Relaxed structures: C2/m Ni3Sn4(001) on Fm-3m Au(100)

1 cell of Ni3Sn4(001) on 3 of Au(100), with [010] along [001]; the film is strained by +1.8% and +1.7% in the plane and −1.2% along its normal. The learned potential PET-MAD placed the film on the substrate, for up to three pairs of terminations. DFT then relaxed up to 6 Å on each side of the interface, with the rest of the substrate held and the rest of the film rigid, and the same atoms of each slab alone.

The interface (18 Au, 9 Ni and 12 Sn atoms), relaxed in r2SCAN+rVV10:
39
Lattice="2.9074 2.9074 0 -5.8147 2.9074 0 0 0 38.4" pbc="T T F"
Au -1.451 1.448 6.649
Au -4.358 4.355 6.649
Au -1.451 4.355 6.649
Au -2.906 2.9 8.685
Au 0.001 2.9 8.685
Au -2.906 5.807 8.685
Au -1.447 1.457 10.753
Au -4.354 4.364 10.753
Au -1.447 4.364 10.753
Au 0.001 0.008 12.823
Au -2.901 2.913 12.781
Au 0.012 2.908 12.802
Au -1.483 1.493 14.843
Au -4.331 4.341 14.834
Au -1.44 4.356 14.848
Au -0.015 2.935 16.838
Au -2.872 5.794 16.812
Au -2.91 2.929 17.177
Ni 1.362 1.57 18.749
Sn -1.31 1.335 18.871
Sn -1.818 4.751 19.309
Ni -0.165 3.101 20.375
Sn -4.277 4.315 21.27
Sn -1.953 1.984 21.907
Ni -1.699 4.639 21.975
Ni -3.434 3.457 23.608
Sn -0.297 0.323 23.718
Sn -0.864 3.804 24.339
Ni 0.813 2.139 25.276
Sn -3.324 3.387 26.21
Sn -0.982 1.05 26.83
Ni -0.752 3.731 26.94
Ni -2.49 2.557 28.556
Sn -2.225 5.196 28.726
Sn 0.087 2.888 29.225
Ni -4.021 4.086 30.266
Sn -2.365 2.425 31.285
Sn -0.118 0.185 31.718
Ni 0.228 2.742 31.655

The strained slab of C2/m Ni3Sn4(001) alone (9 Ni and 12 Sn atoms), relaxed in r2SCAN+rVV10:
21
Lattice="2.9074 2.9074 0 -5.8147 2.9074 0 0 0 25.92" pbc="T T F"
Sn -1.165 1.2 6.532
Ni 1.38 1.564 6.574
Sn -1.835 4.771 6.949
Ni -0.168 3.108 7.976
Sn -4.282 4.314 8.997
Sn -1.964 1.998 9.509
Ni -1.694 4.636 9.654
Ni -3.442 3.47 11.293
Sn -0.305 0.336 11.403
Sn -0.872 3.817 12.024
Ni 0.805 2.152 12.961
Sn -3.332 3.4 13.895
Sn -0.99 1.063 14.515
Ni -0.76 3.744 14.625
Ni -2.498 2.57 16.241
Sn -2.233 5.21 16.41
Sn 0.079 2.901 16.91
Ni -4.029 4.099 17.951
Sn -2.373 2.439 18.97
Ni 0.22 2.755 19.34
Sn -0.126 0.198 19.402
